Relaxed surfaces of Hg5Se4S (R3m)

Miller indices refer to the conventional cell with roughly a = 4.4 Å, c = 53.8 Å. A slab's termination, or an adsorbate's site, needn't be the most stable one. Unless it was free, the lattice is the bulk crystal's, which may come from another functional.

A (11-20) slab (20 Hg, 4 S and 16 Se atoms), relaxed in RPBE with the first 20 atoms held:
40
Lattice="7.712 0 0 2.5707 18.1953 0 0 0 20.8188" pbc="T T F"
S 1.285 0.782 9.296
Hg 1.285 3.415 9.296
Se 6.427 4.364 9.296
Hg 6.427 7.104 9.296
Se 3.856 8.055 9.296
Hg 3.856 10.799 9.296
Se 8.997 11.747 9.296
Hg 8.997 14.494 9.296
Se 6.427 15.436 9.296
Hg 6.427 18.189 9.296
S 5.141 0.782 11.523
Hg 5.141 3.415 11.523
Se 2.571 4.364 11.523
Hg 2.571 7.104 11.523
Se 7.712 8.055 11.523
Hg 7.712 10.799 11.523
Se 5.141 11.747 11.523
Hg 5.141 14.494 11.523
Se 2.571 15.436 11.523
Hg 2.571 18.189 11.523
Se 2.416 4.29 6.923
Se 7.573 7.963 6.94
Se 5.01 11.648 6.941
Se 2.445 15.338 6.943
S 5.098 0.74 7.132
Hg 4.708 3.204 7.56
Hg 2.177 6.848 7.57
Hg 7.323 10.519 7.571
Hg 4.757 14.202 7.572
Hg 9.91 17.858 7.66
Hg 6.033 6.848 13.249
Hg 3.467 10.519 13.248
Hg 8.613 14.202 13.247
Hg 6.054 17.858 13.159
Hg 0.852 3.204 13.259
S 1.242 0.74 13.686
Se 6.272 4.29 13.896
Se 3.717 7.963 13.878
Se 8.866 11.648 13.877
Se 6.301 15.338 13.876

A (11-20) slab with C added as an adsorbate (1 C, 20 Hg, 4 S and 16 Se atoms), relaxed in RPBE with the first 20 atoms held:
41
Lattice="7.712 0 0 2.5707 18.1953 0 0 0 20.8188" pbc="T T F"
Se 2.416 4.29 5.673
Se 7.573 7.963 5.69
Se 5.01 11.648 5.691
Se 2.445 15.338 5.693
S 5.098 0.74 5.882
Hg 4.708 3.204 6.31
Hg 2.177 6.848 6.32
Hg 7.323 10.519 6.321
Hg 4.757 14.202 6.322
Hg 9.91 17.858 6.41
S 1.285 0.782 8.046
Hg 1.285 3.415 8.046
Se 6.427 4.364 8.046
Hg 6.427 7.104 8.046
Se 3.856 8.055 8.046
Hg 3.856 10.799 8.046
Se 8.997 11.747 8.046
Hg 8.997 14.494 8.046
Se 6.427 15.436 8.046
Hg 6.427 18.189 8.046
S 5.226 0.885 10.187
Se 5.184 11.849 10.242
Se 2.603 4.403 10.257
Se 7.729 7.984 10.266
Hg 7.717 10.766 10.326
Hg 2.741 17.959 10.308
Hg 5.279 3.544 10.384
Hg 2.672 7.17 10.403
Se 2.562 15.32 10.403
Hg 5.14 15.06 10.8
Hg 3.414 0.555 11.796
Hg 3.828 10.418 11.881
Hg 0.84 3.43 11.963
Hg 6.084 6.917 12.04
C 6.774 15.137 12.256
S 1.127 0.906 12.501
Hg 7.941 13.38 12.511
Se 6.254 4.351 12.779
Se 3.749 7.95 12.772
Se 8.945 11.101 12.761
Se 7.161 16.528 13.312

A (11-20) slab (20 Hg, 4 S and 16 Se atoms), relaxed in RPBE with the first 20 atoms held:
40
Lattice="7.712 0 0 2.5707 18.1953 0 0 0 20.8188" pbc="T T F"
Se 2.416 4.29 5.673
Se 7.573 7.963 5.69
Se 5.01 11.648 5.691
Se 2.445 15.338 5.693
S 5.098 0.74 5.882
Hg 4.708 3.204 6.31
Hg 2.177 6.848 6.32
Hg 7.323 10.519 6.321
Hg 4.757 14.202 6.322
Hg 9.91 17.858 6.41
S 1.285 0.782 8.046
Hg 1.285 3.415 8.046
Se 6.427 4.364 8.046
Hg 6.427 7.104 8.046
Se 3.856 8.055 8.046
Hg 3.856 10.799 8.046
Se 8.997 11.747 8.046
Hg 8.997 14.494 8.046
Se 6.427 15.436 8.046
Hg 6.427 18.189 8.046
S 5.213 0.841 10.215
Se 2.624 4.427 10.245
Se 7.754 8.1 10.269
Se 5.188 11.777 10.267
Se 2.601 15.42 10.271
Hg 5.231 3.509 10.438
Hg 2.661 7.198 10.444
Hg 7.814 10.885 10.444
Hg 5.237 14.553 10.429
Hg 2.622 18.185 10.387
Hg 6.177 17.956 11.874
Hg 0.98 3.268 12.01
Hg 6.15 6.914 12.036
Hg 3.588 10.585 12.039
Hg 8.686 14.268 12.059
S 1.333 0.789 12.471
Se 6.391 4.352 12.732
Se 3.823 8.03 12.735
Se 8.979 11.715 12.735
Se 6.384 15.441 12.71

A (0 1 -1 20) slab (20 Hg, 4 S and 16 Se atoms), relaxed in RPBE with the first 20 atoms held:
40
Lattice="4.4525 0 0 0 31.4945 0 0 0 21.0009" pbc="T T F"
Hg 2.226 9.338 9.298
Se 0 10.935 9.329
Hg 2.226 15.666 9.339
S 0 4.669 9.376
Se 0 17.264 9.372
Hg 2.226 21.996 9.384
Se 0 23.594 9.416
Hg 2.226 28.328 9.43
Hg 2.226 3.165 9.475
Se 0 29.921 9.456
Hg 0 6.19 11.525
S 2.226 1.522 11.604
Se 2.226 7.787 11.557
Hg 0 12.518 11.566
Se 2.226 14.116 11.599
Hg 0 18.849 11.612
Se 2.226 20.446 11.643
Hg 0 0.017 11.703
Hg 0 25.18 11.657
Se 2.226 26.774 11.683
Se 2.226 14.276 6.973
Se 2.226 20.608 7.018
Se 2.226 1.771 7.104
Se 2.226 26.937 7.063
S 2.226 7.771 7.172
Hg 0 13 7.604
Hg 0 0.497 7.739
Hg 0 6.679 7.711
Hg 0 19.331 7.652
Hg 0 25.662 7.695
Hg 2.226 3.503 13.253
Hg 2.226 9.838 13.294
Hg 2.226 16.172 13.341
Hg 2.226 22.502 13.384
Hg 2.226 28.92 13.355
Se 0 4.778 13.886
Se 0 11.109 13.93
S 0 30.042 13.873
Se 0 17.433 13.978
Se 0 23.764 14.023

A (0 1 -1 20) slab (20 Hg, 4 S and 16 Se atoms), relaxed in RPBE with the first 20 atoms held:
40
Lattice="4.4525 0 0 0 31.4945 0 0 0 21.0009" pbc="T T F"
Se 2.226 14.276 5.723
Se 2.226 20.608 5.768
Se 2.226 26.937 5.813
Se 2.226 1.771 5.854
S 2.226 7.771 5.922
Hg 0 13 6.354
Hg 0 19.331 6.402
Hg 0 25.662 6.445
Hg 0 0.497 6.489
Hg 0 6.679 6.461
Hg 2.226 9.338 8.048
S 0 4.669 8.126
Se 0 10.935 8.079
Hg 2.226 15.666 8.089
Se 0 17.264 8.122
Hg 2.226 21.996 8.134
Hg 2.226 3.165 8.225
Se 0 23.594 8.166
Hg 2.226 28.328 8.18
Se 0 29.921 8.206
S 2.226 1.523 10.336
Se 2.226 7.697 10.285
Se 2.226 14.01 10.306
Hg 0 6.046 10.438
Se 2.226 20.354 10.359
Se 2.226 26.753 10.442
Hg 0 0.01 10.507
Hg 0 12.371 10.524
Hg 0 18.71 10.542
Hg 0 25.092 10.574
Hg 2.226 3.409 12.063
Hg 2.226 9.659 12.072
Hg 2.226 15.988 12.091
Hg 2.226 22.351 12.126
Hg 2.226 28.883 12.096
S 0 30.024 12.641
Se 0 4.673 12.764
Se 0 10.935 12.795
Se 0 17.255 12.812
Se 0 23.619 12.84

A (0 1 -1 20) slab (20 Hg, 4 S and 16 Se atoms), relaxed in RPBE with the first 20 atoms held:
40
Lattice="4.4525 0 0 0 31.4945 0 0 0 21.0009" pbc="T T F"
Se 0 23.764 5.728
Se 0 11.109 5.821
Se 0 17.433 5.773
Se 0 4.778 5.865
S 0 30.042 5.878
Hg 2.226 16.172 6.41
Hg 2.226 22.502 6.367
Hg 2.226 28.92 6.396
Hg 2.226 3.503 6.498
Hg 2.226 9.838 6.457
Hg 0 0.017 8.048
S 2.226 1.522 8.147
Hg 0 18.849 8.139
Se 2.226 20.446 8.108
Hg 0 25.18 8.093
Se 2.226 26.774 8.068
Hg 0 6.19 8.225
Se 2.226 7.787 8.194
Hg 0 12.518 8.185
Se 2.226 14.116 8.152
S 0 4.542 10.303
Se 0 23.558 10.321
Se 0 29.88 10.294
Hg 2.226 3.014 10.427
Se 0 10.879 10.438
Se 0 17.229 10.369
Hg 2.226 15.574 10.548
Hg 2.226 21.907 10.504
Hg 2.226 28.23 10.472
Hg 2.226 9.234 10.603
Hg 0 6.489 12
Hg 0 0.375 12.062
Hg 0 19.234 12.123
Hg 0 25.554 12.085
Hg 0 12.894 12.179
S 2.226 7.597 12.612
Se 2.226 1.658 12.757
Se 2.226 20.515 12.816
Se 2.226 26.831 12.781
Se 2.226 14.182 12.86

A (0 1 -1 20) slab with C added as an adsorbate (1 C, 40 Hg, 8 S and 32 Se atoms), relaxed in RPBE with the first 40 atoms held:
81
Lattice="8.9051 0 0 0 31.4945 0 0 0 21.0009" pbc="T T F"
Se 2.226 14.276 5.723
Se 6.679 14.276 5.723
Se 2.226 20.608 5.768
Se 6.679 20.608 5.768
Se 2.226 26.937 5.813
Se 6.679 26.937 5.813
Se 2.226 1.771 5.854
Se 6.679 1.771 5.854
S 2.226 7.771 5.922
S 6.679 7.771 5.922
Hg 0 13 6.354
Hg 4.453 13 6.354
Hg 0 19.331 6.402
Hg 4.453 19.331 6.402
Hg 0 25.662 6.445
Hg 4.453 25.662 6.445
Hg 0 0.497 6.489
Hg 4.453 0.497 6.489
Hg 0 6.679 6.461
Hg 4.453 6.679 6.461
Hg 2.226 9.338 8.048
Hg 6.679 9.338 8.048
S 0 4.669 8.126
S 4.453 4.669 8.126
Se 0 10.935 8.079
Se 4.453 10.935 8.079
Hg 2.226 15.666 8.089
Hg 6.679 15.666 8.089
Se 0 17.264 8.122
Se 4.453 17.264 8.122
Hg 2.226 21.996 8.134
Hg 6.679 21.996 8.134
Hg 2.226 3.165 8.225
Hg 6.679 3.165 8.225
Se 0 23.594 8.166
Se 4.453 23.594 8.166
Hg 2.226 28.328 8.18
Hg 6.679 28.328 8.18
Se 0 29.921 8.206
Se 4.453 29.921 8.206
Se 2.226 20.157 10.177
S 2.226 1.532 10.341
S 6.679 1.511 10.336
Se 2.226 7.697 10.291
Se 6.679 7.705 10.294
Se 6.679 14 10.3
Se 2.226 14.052 10.328
Hg 4.456 6.06 10.439
Hg 8.901 6.06 10.439
Hg 4.528 25.15 10.446
Hg 8.83 25.15 10.446
Se 2.226 26.795 10.352
Hg 0.015 0.023 10.496
Hg 4.438 0.023 10.496
Hg 0.025 12.4 10.522
Hg 4.428 12.4 10.522
Hg 4.773 18.805 10.477
Hg 8.585 18.805 10.477
Se 6.679 20.656 10.509
Se 6.679 26.825 10.551
Hg 2.226 22.144 11.687
Hg 2.226 3.421 12.082
Hg 6.679 3.396 12.063
Hg 2.226 9.666 12.075
Hg 6.679 9.683 12.076
Hg 6.679 15.987 12.065
Hg 2.226 16.13 12.051
Hg 2.226 28.802 12.072
Hg 6.679 29.079 12.248
Se 4.482 17.323 12.739
Se 8.876 17.323 12.739
S 0.049 30.06 12.662
S 4.403 30.06 12.662
Se 4.46 4.667 12.763
Se 8.898 4.667 12.763
Se 0.004 10.945 12.79
Se 4.448 10.945 12.79
C 2.226 23.949 12.769
Se 0.581 24.673 13.19
Se 3.872 24.673 13.19
Hg 6.679 21.203 15.784

A (0 1 -1 20) slab with C added as an adsorbate (1 C, 40 Hg, 8 S and 32 Se atoms), relaxed in RPBE with the first 40 atoms held:
81
Lattice="8.9051 0 0 0 31.4945 0 0 0 21.0009" pbc="T T F"
Se 0 23.764 5.728
Se 4.453 23.764 5.728
Se 0 11.109 5.821
Se 4.453 11.109 5.821
Se 0 17.433 5.773
Se 4.453 17.433 5.773
Se 0 4.778 5.865
Se 4.453 4.778 5.865
S 0 30.042 5.878
S 4.453 30.042 5.878
Hg 2.226 16.172 6.41
Hg 6.679 16.172 6.41
Hg 2.226 22.502 6.367
Hg 6.679 22.502 6.367
Hg 2.226 28.92 6.396
Hg 6.679 28.92 6.396
Hg 2.226 3.503 6.498
Hg 6.679 3.503 6.498
Hg 2.226 9.838 6.457
Hg 6.679 9.838 6.457
Hg 0 0.017 8.048
Hg 4.453 0.017 8.048
S 2.226 1.522 8.147
S 6.679 1.522 8.147
Hg 0 18.849 8.139
Hg 4.453 18.849 8.139
Se 2.226 20.446 8.108
Se 6.679 20.446 8.108
Hg 0 25.18 8.093
Hg 4.453 25.18 8.093
Se 2.226 26.774 8.068
Se 6.679 26.774 8.068
Hg 0 6.19 8.225
Hg 4.453 6.19 8.225
Se 2.226 7.787 8.194
Se 6.679 7.787 8.194
Hg 0 12.518 8.185
Hg 4.453 12.518 8.185
Se 2.226 14.116 8.152
Se 6.679 14.116 8.152
S 4.453 4.509 10.285
S 0 4.579 10.325
Se 0 10.678 10.251
Se 0 17.293 10.289
Se 0 23.581 10.333
Se 4.453 23.551 10.321
Se 0 29.865 10.29
Se 4.453 29.88 10.297
Hg 2.185 3.036 10.434
Hg 6.72 3.036 10.434
Hg 2.282 15.658 10.419
Hg 6.623 15.658 10.419
Hg 2.561 9.311 10.536
Hg 6.344 9.311 10.536
Se 4.453 17.314 10.486
Hg 2.21 21.929 10.495
Hg 6.695 21.929 10.495
Hg 2.233 28.236 10.481
Hg 6.672 28.236 10.481
Se 4.453 11.168 10.585
Hg 0 12.68 11.735
Hg 4.453 6.451 11.953
Hg 0 6.648 11.967
Hg 0 0.359 12.059
Hg 4.453 0.386 12.064
Hg 0 19.189 12.115
Hg 4.453 25.542 12.093
Hg 0 25.581 12.118
Hg 4.453 19.405 12.268
S 2.261 7.65 12.533
S 6.644 7.65 12.533
Se 2.22 1.648 12.752
Se 6.685 1.648 12.752
C 0 14.507 12.777
Se 2.168 20.567 12.838
Se 6.737 20.567 12.838
Se 2.237 26.833 12.792
Se 6.668 26.833 12.792
Se 1.645 15.248 13.174
Se 7.26 15.248 13.174
Hg 4.453 11.346 15.61

A (0 1 -1 20) slab with C added as an adsorbate (1 C, 40 Hg, 8 S and 32 Se atoms), relaxed in RPBE with the first 40 atoms held:
81
Lattice="8.9051 0 0 0 31.4945 0 0 0 21.0009" pbc="T T F"
Se 2.226 14.276 5.723
Se 6.679 14.276 5.723
Se 2.226 20.608 5.768
Se 6.679 20.608 5.768
Se 2.226 26.937 5.813
Se 6.679 26.937 5.813
Se 2.226 1.771 5.854
Se 6.679 1.771 5.854
S 2.226 7.771 5.922
S 6.679 7.771 5.922
Hg 0 13 6.354
Hg 4.453 13 6.354
Hg 0 19.331 6.402
Hg 4.453 19.331 6.402
Hg 0 25.662 6.445
Hg 4.453 25.662 6.445
Hg 0 0.497 6.489
Hg 4.453 0.497 6.489
Hg 0 6.679 6.461
Hg 4.453 6.679 6.461
Hg 2.226 9.338 8.048
Hg 6.679 9.338 8.048
S 0 4.669 8.126
S 4.453 4.669 8.126
Se 0 10.935 8.079
Se 4.453 10.935 8.079
Hg 2.226 15.666 8.089
Hg 6.679 15.666 8.089
Se 0 17.264 8.122
Se 4.453 17.264 8.122
Hg 2.226 21.996 8.134
Hg 6.679 21.996 8.134
Hg 2.226 3.165 8.225
Hg 6.679 3.165 8.225
Se 0 23.594 8.166
Se 4.453 23.594 8.166
Hg 2.226 28.328 8.18
Hg 6.679 28.328 8.18
Se 0 29.921 8.206
Se 4.453 29.921 8.206
Hg 8.871 0.821 10.138
Hg 0.481 25.25 10.206
S 2.291 1.526 10.326
S 6.543 1.508 10.321
Se 2.214 7.695 10.294
Se 6.669 7.706 10.299
Se 2.213 14.037 10.327
Se 6.665 13.989 10.303
Se 2.129 20.241 10.296
Hg 4.447 6.075 10.433
Hg 8.888 6.076 10.442
Hg 8.589 18.732 10.433
Hg 0.012 12.401 10.527
Hg 4.421 12.4 10.528
Hg 4.742 18.776 10.54
Se 6.67 20.595 10.507
Se 7.065 26.7 10.49
Se 3.24 27.235 10.555
Hg 4.443 30.753 10.639
C 2.37 25.771 11.119
Hg 7.979 28.419 12.049
Hg 2.21 3.443 12.061
Hg 6.651 3.406 12.061
Hg 2.21 9.664 12.085
Hg 6.664 9.683 12.09
Hg 6.636 15.961 12.091
Hg 2.164 16.091 12.073
Hg 1.197 21.614 12.169
Hg 3.362 24.56 12.558
Se 4.437 4.675 12.758
Se 8.874 4.655 12.761
Se 4.432 10.935 12.797
Se 8.895 10.937 12.797
Se 4.427 17.275 12.77
Se 8.83 17.29 12.763
S 4.402 30.621 13.041
Hg 2.081 30.264 13.26
S 8.651 30.108 13.577
Hg 6.767 23.031 13.79
Se 0.356 23.168 13.942
Se 4.313 22.977 14.227

A (0 1 -1 20) slab with C added as an adsorbate (1 C, 40 Hg, 8 S and 32 Se atoms), relaxed in RPBE with the first 40 atoms held:
81
Lattice="8.9051 0 0 0 31.4945 0 0 0 21.0009" pbc="T T F"
Se 0 23.764 5.728
Se 4.453 23.764 5.728
Se 0 11.109 5.821
Se 4.453 11.109 5.821
Se 0 17.433 5.773
Se 4.453 17.433 5.773
Se 0 4.778 5.865
Se 4.453 4.778 5.865
S 0 30.042 5.878
S 4.453 30.042 5.878
Hg 2.226 16.172 6.41
Hg 6.679 16.172 6.41
Hg 2.226 22.502 6.367
Hg 6.679 22.502 6.367
Hg 2.226 28.92 6.396
Hg 6.679 28.92 6.396
Hg 2.226 3.503 6.498
Hg 6.679 3.503 6.498
Hg 2.226 9.838 6.457
Hg 6.679 9.838 6.457
Hg 0 0.017 8.048
Hg 4.453 0.017 8.048
S 2.226 1.522 8.147
S 6.679 1.522 8.147
Hg 0 18.849 8.139
Hg 4.453 18.849 8.139
Se 2.226 20.446 8.108
Se 6.679 20.446 8.108
Hg 0 25.18 8.093
Hg 4.453 25.18 8.093
Se 2.226 26.774 8.068
Se 6.679 26.774 8.068
Hg 0 6.19 8.225
Hg 4.453 6.19 8.225
Se 2.226 7.787 8.194
Se 6.679 7.787 8.194
Hg 0 12.518 8.185
Hg 4.453 12.518 8.185
Se 2.226 14.116 8.152
Se 6.679 14.116 8.152
Hg 2.203 9.823 10.013
S 4.597 4.392 10.206
Se 4.452 23.573 10.333
Se 8.904 23.562 10.329
Se 0.019 29.879 10.294
Se 4.487 29.853 10.29
Hg 6.044 9.226 10.378
Se 8.644 10.765 10.433
Se 4.454 17.217 10.384
Se 8.87 17.295 10.395
Hg 6.53 2.488 10.482
Hg 2.528 2.699 10.452
Hg 6.702 15.583 10.515
Hg 2.171 15.681 10.463
Hg 2.229 21.915 10.492
Hg 6.67 21.912 10.493
Hg 2.237 28.172 10.466
Hg 6.711 28.153 10.473
Se 4.334 11.232 10.64
S 0.439 4.684 10.65
C 0.45 5.647 12.043
Hg 3.968 5.985 12.037
Hg 0.118 0.265 12.133
Hg 0.078 12.719 12.087
Hg 4.446 19.226 12.136
Hg 0.023 25.53 12.115
Hg 4.469 25.544 12.121
Hg 4.498 0.175 12.186
Hg 8.9 19.3 12.185
Hg 7.542 6.637 12.477
S 5.548 7.885 12.742
Hg 4.404 13.629 12.739
Se 2.242 20.541 12.83
Se 6.65 20.541 12.83
Se 2.24 26.842 12.806
Se 6.701 26.832 12.813
Se 2.322 1.595 12.867
Se 6.752 1.569 12.895
Se 6.859 14.296 12.913
Se 1.958 14.369 12.924
S 1.676 6.075 13.137

A (11-20) slab with N added as an adsorbate (20 Hg, 1 N, 4 S and 16 Se atoms), relaxed in RPBE with the first 20 atoms held:
41
Lattice="7.712 0 0 2.5707 18.1953 0 0 0 20.8188" pbc="T T F"
Se 2.416 4.29 5.673
Se 7.573 7.963 5.69
Se 5.01 11.648 5.691
Se 2.445 15.338 5.693
S 5.098 0.74 5.882
Hg 4.708 3.204 6.31
Hg 2.177 6.848 6.32
Hg 7.323 10.519 6.321
Hg 4.757 14.202 6.322
Hg 9.91 17.858 6.41
S 1.285 0.782 8.046
Hg 1.285 3.415 8.046
Se 6.427 4.364 8.046
Hg 6.427 7.104 8.046
Se 3.856 8.055 8.046
Hg 3.856 10.799 8.046
Se 8.997 11.747 8.046
Hg 8.997 14.494 8.046
Se 6.427 15.436 8.046
Hg 6.427 18.189 8.046
S 5.27 0.893 10.106
Se 2.728 4.489 10.197
Se 7.733 8.074 10.285
Se 5.163 11.765 10.283
Se 2.545 15.445 10.312
Hg 2.72 7.348 10.409
Hg 7.783 10.884 10.392
Hg 5.131 14.63 10.426
Hg 5.368 3.446 10.518
Hg 0.65 0.396 10.586
Hg 0.839 4.303 11.82
Hg 7.311 17.454 11.803
Hg 3.564 10.648 12.037
Hg 8.87 13.999 11.991
Hg 6.022 7.18 12.062
Se 6.492 15.254 12.714
Se 3.693 8.054 12.822
Se 8.887 11.523 12.806
Se 6.292 4.498 12.861
S 0.291 0.341 13.202
N 9.152 18.154 13.581

A (11-20) slab with N added as an adsorbate (20 Hg, 1 N, 4 S and 16 Se atoms), relaxed in RPBE with the first 20 atoms held:
41
Lattice="7.712 0 0 2.5707 18.1953 0 0 0 20.8188" pbc="T T F"
Se 2.416 4.29 5.673
Se 7.573 7.963 5.69
Se 5.01 11.648 5.691
Se 2.445 15.338 5.693
S 5.098 0.74 5.882
Hg 4.708 3.204 6.31
Hg 2.177 6.848 6.32
Hg 7.323 10.519 6.321
Hg 4.757 14.202 6.322
Hg 9.91 17.858 6.41
S 1.285 0.782 8.046
Hg 1.285 3.415 8.046
Se 6.427 4.364 8.046
Hg 6.427 7.104 8.046
Se 3.856 8.055 8.046
Hg 3.856 10.799 8.046
Se 8.997 11.747 8.046
Hg 8.997 14.494 8.046
Se 6.427 15.436 8.046
Hg 6.427 18.189 8.046
S 5.301 0.933 10.171
Se 7.815 8.087 10.219
Hg 4.97 3.823 10.32
Se 5.166 11.716 10.295
Se 2.614 15.434 10.285
Hg 0.259 0.233 10.425
Se 2.344 4.285 10.399
Hg 2.706 6.939 10.373
Hg 7.808 10.851 10.393
Hg 5.179 14.484 10.396
Hg 7.081 17.41 11.628
Hg 6.096 7.227 11.939
Hg 3.534 10.513 12.014
Hg 8.915 14.02 11.97
S 1.503 0.389 12.704
Se 3.708 7.978 12.72
Se 6.514 15.232 12.7
Se 5.829 4.629 12.815
Se 8.906 11.555 12.779
Hg 7.9 3.278 13.026
N 1.656 1.813 13.389

A (0 1 -1 20) slab with N added as an adsorbate (40 Hg, 1 N, 8 S and 32 Se atoms), relaxed in RPBE with the first 40 atoms held:
81
Lattice="8.9051 0 0 0 31.4945 0 0 0 21.0009" pbc="T T F"
Se 2.226 14.276 5.723
Se 6.679 14.276 5.723
Se 2.226 20.608 5.768
Se 6.679 20.608 5.768
Se 2.226 26.937 5.813
Se 6.679 26.937 5.813
Se 2.226 1.771 5.854
Se 6.679 1.771 5.854
S 2.226 7.771 5.922
S 6.679 7.771 5.922
Hg 0 13 6.354
Hg 4.453 13 6.354
Hg 0 19.331 6.402
Hg 4.453 19.331 6.402
Hg 0 25.662 6.445
Hg 4.453 25.662 6.445
Hg 0 0.497 6.489
Hg 4.453 0.497 6.489
Hg 0 6.679 6.461
Hg 4.453 6.679 6.461
Hg 2.226 9.338 8.048
Hg 6.679 9.338 8.048
S 0 4.669 8.126
S 4.453 4.669 8.126
Se 0 10.935 8.079
Se 4.453 10.935 8.079
Hg 2.226 15.666 8.089
Hg 6.679 15.666 8.089
Se 0 17.264 8.122
Se 4.453 17.264 8.122
Hg 2.226 21.996 8.134
Hg 6.679 21.996 8.134
Hg 2.226 3.165 8.225
Hg 6.679 3.165 8.225
Se 0 23.594 8.166
Se 4.453 23.594 8.166
Hg 2.226 28.328 8.18
Hg 6.679 28.328 8.18
Se 0 29.921 8.206
Se 4.453 29.921 8.206
S 2.175 1.56 10.326
S 6.574 1.552 10.322
Se 2.21 7.709 10.289
Se 6.664 7.71 10.289
Se 2.226 14.021 10.308
Se 6.679 14.02 10.308
Hg 4.434 6.052 10.421
Hg 8.885 6.054 10.429
Se 2.242 20.341 10.351
Se 6.695 20.349 10.354
Se 2.36 26.68 10.436
Se 6.819 26.661 10.417
Hg 4.451 12.364 10.514
Hg 8.904 12.364 10.513
Hg -0.001 18.666 10.54
Hg 4.46 18.667 10.537
Hg 8.807 31.463 10.495
Hg 4.349 0.077 10.551
Hg 0.347 24.809 10.602
Hg 4.698 24.872 10.571
Hg 5.667 28.414 11.779
Hg 2.202 3.441 12.063
Hg 6.637 3.429 12.053
Hg 2.225 9.667 12.079
Hg 6.678 9.668 12.08
Hg 2.237 15.979 12.105
Hg 6.69 15.976 12.106
Hg 2.402 22.238 12.183
Hg 6.828 22.262 12.18
Hg 1.86 28.42 12.246
S 4.287 30.088 12.685
Se 4.418 4.707 12.769
Se 8.863 4.684 12.76
Se 4.449 10.952 12.798
Se 8.903 10.952 12.798
Se 0.01 17.262 12.828
Se 4.464 17.263 12.827
Se 0.134 23.542 12.924
Se 4.579 23.572 12.907
S 8.747 30.838 13.069
N 0.694 29.623 13.586

A (11-20) slab with H added as an adsorbate (1 H, 20 Hg, 4 S and 16 Se atoms), relaxed in RPBE with the first 20 atoms held:
41
Lattice="7.712 0 0 2.5707 18.1953 0 0 0 20.8188" pbc="T T F"
Se 2.416 4.29 5.673
Se 7.573 7.963 5.69
Se 5.01 11.648 5.691
Se 2.445 15.338 5.693
S 5.098 0.74 5.882
Hg 4.708 3.204 6.31
Hg 2.177 6.848 6.32
Hg 7.323 10.519 6.321
Hg 4.757 14.202 6.322
Hg 9.91 17.858 6.41
S 1.285 0.782 8.046
Hg 1.285 3.415 8.046
Se 6.427 4.364 8.046
Hg 6.427 7.104 8.046
Se 3.856 8.055 8.046
Hg 3.856 10.799 8.046
Se 8.997 11.747 8.046
Hg 8.997 14.494 8.046
Se 6.427 15.436 8.046
Hg 6.427 18.189 8.046
S 5.247 0.91 10.215
Se 2.614 4.469 10.243
Hg 0.125 0.022 10.269
Se 7.737 8.078 10.293
Se 5.185 11.731 10.305
Se 2.611 15.44 10.331
Hg 2.683 7.279 10.434
Hg 7.837 10.861 10.414
Hg 5.23 14.483 10.382
Hg 5.268 3.735 10.465
Hg 7.031 17.423 11.713
Hg 0.862 3.695 12.002
Hg 6.097 7.077 12.1
Hg 3.594 10.59 12.088
Hg 8.844 14.101 12.085
S 1.373 1.05 12.361
Se 3.745 8.029 12.815
Se 8.937 11.599 12.806
Se 6.444 15.269 12.795
Se 6.273 4.453 12.865
H 0.401 0.771 13.262

A (11-20) slab with H added as an adsorbate (1 H, 20 Hg, 4 S and 16 Se atoms), relaxed in RPBE with the first 20 atoms held:
41
Lattice="7.712 0 0 2.5707 18.1953 0 0 0 20.8188" pbc="T T F"
Se 2.416 4.29 5.673
Se 7.573 7.963 5.69
Se 5.01 11.648 5.691
Se 2.445 15.338 5.693
S 5.098 0.74 5.882
Hg 4.708 3.204 6.31
Hg 2.177 6.848 6.32
Hg 7.323 10.519 6.321
Hg 4.757 14.202 6.322
Hg 9.91 17.858 6.41
S 1.285 0.782 8.046
Hg 1.285 3.415 8.046
Se 6.427 4.364 8.046
Hg 6.427 7.104 8.046
Se 3.856 8.055 8.046
Hg 3.856 10.799 8.046
Se 8.997 11.747 8.046
Hg 8.997 14.494 8.046
Se 6.427 15.436 8.046
Hg 6.427 18.189 8.046
S 5.23 0.913 10.214
Hg 0.131 0.081 10.276
Se 2.585 4.472 10.255
Se 7.735 8.093 10.284
Se 5.176 11.73 10.305
Se 2.634 15.467 10.308
Hg 2.681 7.283 10.436
Hg 7.83 10.871 10.418
Hg 5.244 14.48 10.39
Hg 5.258 3.792 10.465
Hg 7.117 17.366 11.687
Hg 0.816 3.734 12.008
Hg 8.912 14.092 12.044
H 2.33 1.082 12.076
Hg 6.087 7.121 12.088
Hg 3.58 10.595 12.088
S 1.053 1.076 12.523
Se 3.73 8.041 12.82
Se 8.927 11.609 12.81
Se 6.486 15.239 12.785
Se 6.226 4.504 12.871
